Relaxed point defects in Ag2HgSnTeSe3 (Cm)

Each is one defect in a periodic cell, named by the atoms that it adds and removes. Nearby atoms may have rearranged, and its site needn't be the most stable one. Unless it was free, the lattice is the bulk crystal's, which may come from another functional.

Sn in place of one Se atom (Ag12Hg6Se17Sn7Te6, charge -1, atomic moments summing to 0.6 μB), relaxed in r2SCAN+rVV10:
48
Lattice="8.6284 -4.2669 -6.1837 4.4341 -8.5339 6.2249 -4.4341 -8.5339 -6.2249" pbc="T T T"
Se 4.291 -8.485 -7.868
Te 4.17 -12.852 -7.657
Ag 8.389 -19.627 -6.438
Ag 4.4 -15.17 -6.183
Ag 4.414 -10.515 -6.23
Ag 4.327 -6.551 -6.154
Ag 0.038 -10.995 -6.074
Se 6.58 -10.674 -4.763
Se 2.198 -14.963 -4.708
Se 6.543 -14.784 -4.737
Se -2.143 -10.719 -4.656
Se 2.215 -10.56 -4.723
Se 6.49 -6.265 -4.712
Se 6.575 -19.246 -4.608
Se 2.175 -6.428 -4.613
Hg -2.355 -8.108 -3.429
Sn 6.379 -12.704 -3.217
Hg 10.589 -12.678 -3.183
Hg 6.301 -8.481 -3.178
Sn 10.695 -8.511 -3.185
Hg 6.482 -16.903 -3.087
Hg 1.955 -12.739 -3.144
Sn 1.969 -8.533 -3.146
Sn 6.41 -4.256 -3.093
Hg 1.93 -4.129 -3.075
Se 4.324 -12.834 -1.708
Se -0.127 -8.677 -1.726
Se 8.62 -8.568 -1.695
Se 4.293 -4.313 -1.681
Te 4.217 -17.246 -1.504
Te -0.234 -12.865 -1.441
Te 8.479 -12.752 -1.401
Te 4.158 -8.591 -1.43
Te -0.277 -4.243 -1.448
Ag 4.773 -14.903 -0.183
Ag 0.116 -6.65 -0.146
Ag 4.47 -10.933 0.086
Ag 0.203 -10.567 0.067
Ag 8.922 -10.446 0.107
Ag 4.475 -6.276 0.06
Ag 0.151 -2.027 0.181
Sn 2.219 -14.817 0.815
Se 2.203 -6.282 1.427
Se 2.296 -10.612 1.549
Se 6.642 -10.552 1.468
Sn 2.092 -12.858 2.853
Sn 6.453 -8.506 3.019
Se 4.332 -8.82 4.395

Sn in place of one Te atom (Ag12Hg6Se18Sn7Te5, charge -2), loosely relaxed in r2SCAN+rVV10:
48
Lattice="8.6284 -4.2669 -6.1837 4.4341 -8.5339 6.2249 -4.4341 -8.5339 -6.2249" pbc="T T T"
Sn 2.071 -12.858 -9.211
Hg 5.784 -12.929 -9.183
Se 4.19 -8.781 -8
Sn 3.995 -12.737 -7.153
Ag 4.37 -15.314 -6.383
Ag 4.361 -6.755 -6.414
Ag 0.176 -10.857 -6.202
Ag 4.718 -10.38 -6.028
Se 2.239 -15.002 -4.815
Se 6.477 -14.903 -4.8
Se -2.084 -10.686 -4.784
Se 2.323 -10.524 -4.777
Se 6.446 -6.265 -4.783
Se 6.571 -19.407 -4.727
Se 2.259 -6.48 -4.739
Se -2.102 -6.379 -4.695
Se 6.782 -10.764 -4.585
Hg 6.245 -17.154 -3.319
Hg 1.971 -12.754 -3.276
Hg 6.202 -8.433 -3.284
Sn 10.711 -17.073 -3.246
Sn 6.408 -12.886 -3.162
Hg 10.674 -12.772 -3.194
Sn 1.955 -8.522 -3.174
Hg 1.909 -4.276 -3.216
Se 8.623 -8.708 -1.821
Se -0.162 -8.506 -1.794
Se 4.211 -4.173 -1.803
Se 4.28 -12.854 -1.723
Te 4.137 -17.06 -1.492
Te -0.175 -12.814 -1.504
Te -0.233 -4.185 -1.467
Te 8.574 -12.796 -1.381
Te 4.151 -8.452 -1.433
Ag 4.445 -10.846 -0.106
Ag 0.101 -10.434 -0.052
Ag 0.221 -6.58 -0.125
Ag 4.53 -6.047 -0.035
Ag 0.21 -15.1 0.078
Ag 4.528 -14.767 0.076
Ag 0.132 -1.89 0.118
Ag 8.847 -10.434 0.172
Se 2.25 -10.692 1.426
Se 6.538 -10.558 1.448
Se 2.309 -6.296 1.43
Sn 2.11 -4.221 2.938
Sn 6.38 -8.498 3.002
Se 4.334 -8.501 4.539

Sn in place of one Te atom (Ag12Hg6Se18Sn7Te5, charge -1, atomic moments summing to 0.6 μB), loosely relaxed in r2SCAN+rVV10:
48
Lattice="8.6284 -4.2669 -6.1837 4.4341 -8.5339 6.2249 -4.4341 -8.5339 -6.2249" pbc="T T T"
Sn 2.047 -12.807 -9.263
Hg 5.842 -12.858 -9.212
Se 4.166 -8.7 -8.009
Sn 4.005 -12.791 -7.225
Ag 4.398 -6.744 -6.33
Ag 0.122 -10.88 -6.229
Ag 4.472 -15.278 -6.148
Ag 4.59 -10.368 -6.06
Se 6.517 -19.347 -4.767
Se 2.205 -15.019 -4.78
Se -2.093 -10.727 -4.765
Se 2.255 -10.546 -4.777
Se 6.472 -6.261 -4.776
Se 6.612 -14.874 -4.719
Se 6.721 -10.736 -4.674
Se 2.249 -6.479 -4.745
Se -2.117 -6.37 -4.749
Hg 6.21 -17.162 -3.278
Hg 1.966 -12.768 -3.251
Hg 6.266 -8.431 -3.26
Sn 10.709 -17.116 -3.23
Sn 6.386 -12.812 -3.192
Hg 10.677 -12.796 -3.167
Sn 1.99 -8.516 -3.198
Hg 1.911 -4.264 -3.2
Se -0.117 -8.512 -1.817
Se 8.644 -8.522 -1.766
Se 4.213 -4.21 -1.8
Se 4.29 -12.838 -1.746
Te 4.122 -17.053 -1.47
Te -0.184 -12.811 -1.494
Te 4.163 -8.506 -1.465
Te -0.253 -4.206 -1.47
Te 8.516 -12.831 -1.412
Ag 0.169 -10.426 -0.088
Ag 0.242 -6.591 -0.124
Ag 4.524 -6.105 -0.055
Ag 4.445 -10.869 -0.046
Ag 8.814 -10.441 0.028
Ag 0.169 -15.111 0.054
Ag 4.538 -14.743 0.057
Ag 0.149 -1.909 0.113
Se 2.31 -6.334 1.446
Se 2.249 -10.75 1.461
Se 6.573 -10.573 1.451
Sn 2.114 -4.249 2.948
Sn 6.385 -8.531 3.01
Se 4.338 -8.532 4.537

Sn in place of one Ag atom (Ag11Hg6Se18Sn7Te6, charge +3), loosely relaxed in r2SCAN+rVV10:
48
Lattice="8.6284 -4.2669 -6.1837 4.4341 -8.5339 6.2249 -4.4341 -8.5339 -6.2249" pbc="T T T"
Hg 6.228 -13.157 -9.25
Se 4.194 -8.59 -7.913
Te 4.068 -12.669 -7.651
Ag 4.364 -15.019 -6.244
Ag 0.09 -11.006 -6.219
Ag 4.303 -6.673 -6.148
Ag 4.439 -10.405 -6.018
Se 2.163 -14.993 -4.772
Se 6.521 -14.767 -4.805
Se -2.119 -10.883 -4.786
Se 2.066 -6.51 -4.783
Se -2.284 -6.369 -4.77
Se 6.52 -6.418 -4.811
Se 6.522 -19.273 -4.738
Se 6.624 -10.746 -4.724
Se 2.16 -10.579 -4.748
Hg 2.217 -12.794 -3.263
Hg 10.435 -12.772 -3.259
Hg 1.96 -4.304 -3.262
Sn 6.37 -12.766 -3.172
Sn 10.59 -8.656 -3.229
Hg 6.254 -8.586 -3.187
Sn 1.991 -8.529 -3.197
Sn 6.435 -4.431 -3.228
Sn 10.689 -16.989 -3.149
Hg 6.376 -16.748 -3.096
Se 4.31 -4.246 -1.863
Se -0.087 -8.596 -1.717
Se 8.597 -8.476 -1.694
Se 4.328 -12.784 -1.638
Te -0.145 -12.617 -1.553
Te -0.184 -4.301 -1.504
Te 4.23 -17.191 -1.443
Te 8.477 -12.846 -1.365
Te 4.132 -8.506 -1.436
Ag 4.373 -14.85 -0.056
Ag 4.526 -6.126 -0.092
Sn 0.014 -14.98 -0.031
Ag 4.614 -10.799 0.001
Ag 8.828 -10.446 -0.038
Ag 0.178 -6.62 -0.034
Ag 0.149 -2.017 0.039
Ag 0.24 -10.384 0.177
Se 2.335 -6.391 1.418
Se 2.409 -10.702 1.501
Se 6.671 -10.553 1.52
Sn 6.55 -8.48 3.018
Se 4.392 -8.5 4.601

Sn in place of one Ag atom (Ag11Hg6Se18Sn7Te6, charge +1), loosely relaxed in r2SCAN+rVV10:
48
Lattice="8.6284 -4.2669 -6.1837 4.4341 -8.5339 6.2249 -4.4341 -8.5339 -6.2249" pbc="T T T"
Hg 6.3 -12.752 -9.291
Se 4.197 -8.529 -7.873
Te 4.054 -12.679 -7.669
Ag 4.435 -15.035 -6.305
Ag 0.048 -10.866 -6.273
Ag 4.367 -6.624 -6.081
Ag 4.362 -10.432 -6.033
Sn 8.712 -19.981 -5.934
Se 2.247 -15.006 -4.805
Se 6.51 -14.788 -4.769
Se 6.599 -10.67 -4.764
Se 6.552 -6.18 -4.758
Se 2.11 -10.642 -4.695
Se 2.138 -6.484 -4.692
Se 6.414 -19.11 -4.605
Se -2.045 -10.748 -4.621
Se -2.029 -6.2 -4.635
Hg 10.527 -12.802 -3.462
Hg 1.98 -12.88 -3.152
Sn 6.375 -12.712 -3.234
Sn 1.995 -8.565 -3.18
Sn 10.714 -8.612 -3.16
Hg 6.316 -8.44 -3.25
Hg 1.893 -4.227 -3.185
Sn 10.736 -16.936 -3.082
Sn 6.283 -4.19 -3.142
Hg 6.292 -16.766 -3.004
Se 4.309 -12.745 -1.745
Se 8.628 -8.493 -1.721
Se 4.22 -4.318 -1.682
Se -0.048 -8.666 -1.641
Te 8.562 -12.904 -1.532
Te 4.19 -8.557 -1.476
Te 4.036 -17.05 -1.427
Te -0.181 -13.119 -1.388
Te -0.184 -4.096 -1.362
Ag 8.97 -10.56 -0.21
Ag 0.092 -6.553 -0.194
Ag 4.533 -14.683 -0.054
Ag 0.082 -10.72 -0.019
Ag 4.509 -6.272 0.049
Ag 4.594 -10.851 0.053
Ag 0.263 -1.711 0.181
Se 2.279 -10.803 1.343
Se 2.214 -6.282 1.349
Se 6.786 -10.674 1.377
Sn 6.49 -8.595 2.841
Se 4.317 -8.798 4.115

Sn in place of one Ag atom (Ag11Hg6Se18Sn7Te6, charge +2, atomic moments summing to 0.7 μB), loosely relaxed in r2SCAN+rVV10:
48
Lattice="8.6284 -4.2669 -6.1837 4.4341 -8.5339 6.2249 -4.4341 -8.5339 -6.2249" pbc="T T T"
Hg 6.237 -13.014 -9.282
Se 4.206 -8.553 -7.897
Te 4.059 -12.675 -7.644
Ag 4.396 -15.036 -6.274
Ag 0.073 -10.935 -6.212
Ag 4.352 -6.644 -6.132
Ag 4.445 -10.406 -6.047
Se 2.206 -15.013 -4.784
Se 6.512 -14.801 -4.773
Se -2.142 -10.808 -4.77
Se 2.106 -6.506 -4.768
Se 6.54 -6.317 -4.773
Se 6.619 -10.73 -4.724
Se 2.168 -10.595 -4.75
Se 6.442 -19.21 -4.648
Se -2.127 -6.31 -4.638
Hg 10.505 -12.809 -3.295
Hg 2.097 -12.824 -3.24
Sn 6.374 -12.764 -3.188
Sn 10.652 -8.616 -3.224
Sn 1.993 -8.545 -3.203
Hg 6.29 -8.526 -3.203
Hg 1.944 -4.296 -3.242
Sn 6.353 -4.328 -3.176
Sn 10.731 -16.976 -3.104
Hg 6.339 -16.815 -3.065
Se 4.257 -4.277 -1.757
Se 4.306 -12.784 -1.695
Se -0.073 -8.612 -1.708
Se 8.621 -8.488 -1.714
Te -0.165 -12.738 -1.496
Te 4.148 -8.526 -1.459
Te 4.137 -17.131 -1.435
Te 8.514 -12.858 -1.421
Te -0.161 -4.255 -1.438
Ag 8.882 -10.48 -0.096
Ag 0.154 -6.627 -0.057
Sn 0.049 -15.155 0.026
Ag 4.411 -14.778 -0.042
Ag 4.592 -10.827 -0.012
Ag 4.519 -6.196 -0.018
Ag 0.146 -1.905 0.023
Ag 0.181 -10.452 0.152
Se 2.371 -10.754 1.445
Se 6.701 -10.618 1.444
Se 2.292 -6.359 1.409
Sn 6.52 -8.554 2.938
Se 4.343 -8.621 4.353

Sn in place of one Hg atom (Ag12Hg5Se18Sn7Te6, charge +2), loosely relaxed in r2SCAN+rVV10:
48
Lattice="8.6284 -4.2669 -6.1837 4.4341 -8.5339 6.2249 -4.4341 -8.5339 -6.2249" pbc="T T T"
Se 4.186 -8.562 -7.898
Te 4.15 -12.81 -7.744
Ag 0.019 -10.813 -6.265
Ag 4.413 -15.125 -6.178
Ag 4.376 -10.505 -6.164
Ag 4.4 -6.58 -6.225
Se 6.571 -19.251 -4.753
Se 2.184 -15.023 -4.77
Se 2.138 -10.636 -4.767
Se 2.189 -6.452 -4.766
Se 6.524 -14.847 -4.721
Se 6.496 -10.765 -4.701
Se -2.183 -10.683 -4.714
Se -2.193 -6.392 -4.707
Se 6.528 -6.343 -4.741
Sn 2.05 -8.54 -3.299
Sn 6.313 -4.253 -3.284
Hg 6.318 -17.054 -3.184
Hg 2.008 -12.86 -3.184
Sn 6.354 -12.816 -3.154
Hg 10.67 -12.805 -3.191
Hg 6.279 -8.553 -3.172
Sn -2.207 -8.537 -3.205
Hg 2.01 -4.226 -3.207
Sn 10.718 -17.015 -3.089
Sn 10.7 -8.597 -3.107
Se 4.272 -12.787 -1.68
Se -0.075 -8.534 -1.734
Se 8.601 -8.513 -1.691
Se 4.319 -4.271 -1.7
Te 4.149 -17.03 -1.468
Te -0.169 -12.765 -1.463
Te 8.532 -12.781 -1.441
Te 4.092 -8.527 -1.439
Te -0.144 -4.285 -1.448
Ag 0.133 -15.128 -0.051
Ag 4.473 -14.735 0.032
Ag 4.499 -10.837 0.019
Ag 8.856 -10.456 0.034
Ag 4.487 -6.215 0.022
Ag 0.111 -1.925 -0.005
Ag 0.107 -10.47 0.066
Ag 0.071 -6.593 0.06
Se 2.254 -6.29 1.434
Se 2.275 -10.789 1.45
Se 6.633 -10.586 1.455
Sn 6.444 -8.543 2.999
Se 4.359 -8.538 4.463

Sn in place of one Hg atom (Ag12Hg5Se18Sn7Te6, charge +1, atomic moments summing to 0.7 μB), loosely relaxed in r2SCAN+rVV10:
48
Lattice="8.6284 -4.2669 -6.1837 4.4341 -8.5339 6.2249 -4.4341 -8.5339 -6.2249" pbc="T T T"
Se 4.192 -8.541 -7.907
Te 4.095 -12.806 -7.676
Ag 4.424 -15.138 -6.184
Ag 0.032 -10.837 -6.249
Ag 4.392 -10.481 -6.166
Ag 4.404 -6.585 -6.205
Se 2.19 -15.027 -4.759
Se -2.177 -10.876 -4.766
Se 2.153 -10.61 -4.758
Se 2.186 -6.47 -4.75
Se -2.182 -6.202 -4.762
Se 6.576 -19.275 -4.732
Se 6.527 -14.853 -4.708
Se 6.512 -10.754 -4.704
Se 6.543 -6.332 -4.742
Sn -2.261 -8.538 -3.336
Hg 6.317 -17.074 -3.173
Hg 1.982 -12.841 -3.197
Sn 6.357 -12.805 -3.159
Hg 10.652 -12.804 -3.165
Sn 2.031 -8.541 -3.249
Hg 6.294 -8.532 -3.177
Sn 6.348 -4.271 -3.23
Hg 1.987 -4.239 -3.208
Sn 10.712 -16.961 -3.126
Sn 10.704 -8.654 -3.137
Se 4.272 -12.781 -1.703
Se -0.085 -8.535 -1.735
Se 8.614 -8.531 -1.699
Se 4.303 -4.272 -1.719
Te 4.151 -17.042 -1.451
Te -0.188 -12.775 -1.467
Te -0.175 -4.282 -1.469
Te 8.513 -12.78 -1.413
Te 4.128 -8.523 -1.444
Ag 0.145 -15.121 -0.038
Ag 4.487 -14.724 0.023
Ag 4.502 -10.844 0.019
Ag 0.075 -6.592 0.044
Ag 4.491 -6.197 0.026
Ag 0.131 -1.947 -0.009
Ag 0.105 -10.468 0.059
Ag 8.869 -10.447 0.056
Se 2.259 -6.367 1.436
Se 2.278 -10.713 1.451
Se 6.631 -10.58 1.469
Sn 6.436 -8.537 3.02
Se 4.357 -8.539 4.493

Ag in place of one Hg atom (Ag25Hg11Se36Sn12Te12, charge -1), relaxed in r2SCAN+rVV10:
96
Lattice="-13.1425 0 -6.2524 -0.1599 8.5339 -12.4224 -0.1599 -8.5339 -12.4224" pbc="T T T"
Ag -11.388 -0.018 -28.148
Sn -7.056 0.001 -28.026
Se -9.161 0 -26.632
Te -4.858 0.004 -26.321
Ag -13.253 -2.296 -24.914
Ag -8.895 -1.908 -24.896
Ag -8.894 1.917 -24.901
Ag -13.272 2.287 -24.9
Se -6.776 -2.217 -23.415
Se -11.115 -2.056 -23.427
Se -11.12 2.056 -23.435
Se -6.779 2.222 -23.411
Hg -11.33 -4.256 -21.877
Sn -11.302 0.002 -21.891
Hg -6.959 -0.002 -21.872
Hg -11.333 4.248 -21.884
Sn -2.545 0.001 -21.791
Se -9.021 -4.279 -20.38
Se -4.677 -0.006 -20.374
Se -9.023 4.274 -20.384
Te -4.783 -4.267 -20.116
Te -9.141 0.007 -20.147
Te -0.356 0.001 -20.148
Te -4.785 4.28 -20.116
Ag -8.825 -2.32 -18.662
Ag -13.176 -1.947 -18.669
Ag -4.463 1.941 -18.652
Ag -13.175 1.956 -18.683
Ag -8.829 2.329 -18.652
Ag -13.157 -6.594 -18.636
Ag -8.841 -6.189 -18.605
Ag -4.464 -1.939 -18.637
Ag -8.836 6.208 -18.635
Ag -13.167 6.606 -18.629
Se -6.679 -6.497 -17.186
Se -11.038 -6.342 -17.178
Se -11.042 -2.202 -17.205
Se -2.322 -2.217 -17.192
Se -6.689 -2.055 -17.189
Se -6.688 2.056 -17.196
Se -11.046 2.199 -17.203
Se -2.331 2.219 -17.182
Se -11.035 6.333 -17.2
Se -6.688 6.499 -17.18
Sn -11.222 -4.292 -15.695
Hg -6.907 -4.287 -15.651
Hg -11.259 -0.005 -15.676
Sn -6.874 0.002 -15.651
Hg -2.541 -0.007 -15.656
Sn -11.221 4.291 -15.701
Hg -6.909 4.28 -15.653
Sn -2.516 -4.257 -15.631
Sn -2.517 4.261 -15.628
Se -4.595 -4.276 -14.15
Se -8.947 -0.005 -14.165
Se -0.235 -0.003 -14.15
Se -4.598 4.269 -14.15
Te -9.078 -4.263 -13.922
Te -0.355 -4.281 -13.883
Te -4.708 0.004 -13.91
Te -9.079 4.272 -13.925
Te -0.354 4.297 -13.885
Ag -13.092 -2.326 -12.462
Ag -13.092 2.328 -12.45
Ag -4.384 -6.212 -12.41
Ag -4.383 -2.326 -12.429
Ag -8.748 -1.95 -12.433
Ag -8.743 1.952 -12.448
Ag -4.385 2.328 -12.42
Ag -4.385 6.215 -12.421
Se -2.256 -6.495 -10.959
Se -6.606 -2.213 -10.982
Se -2.25 -2.055 -10.96
Se -10.965 -2.046 -10.983
Se -10.96 2.052 -10.99
Se -2.247 2.057 -10.965
Se -6.608 2.218 -10.977
Se -2.261 6.497 -10.955
Sn -6.786 -4.27 -9.437
Hg -2.44 -4.292 -9.421
Sn -11.139 0.004 -9.434
Hg -6.824 -0.002 -9.437
Sn -2.432 0.001 -9.424
Sn -6.786 4.274 -9.437
Hg -2.442 4.287 -9.424
Se -0.142 -4.266 -7.928
Se -4.508 -0.005 -7.942
Se -0.142 4.253 -7.934
Te -8.977 0.013 -7.688
Te -0.278 0.004 -7.671
Ag -4.31 -1.936 -6.193
Ag -4.304 1.94 -6.21
Se -2.166 -2.218 -4.752
Se -2.167 2.221 -4.749
Hg -2.374 -0.002 -3.208
Se -0.075 0 -1.706
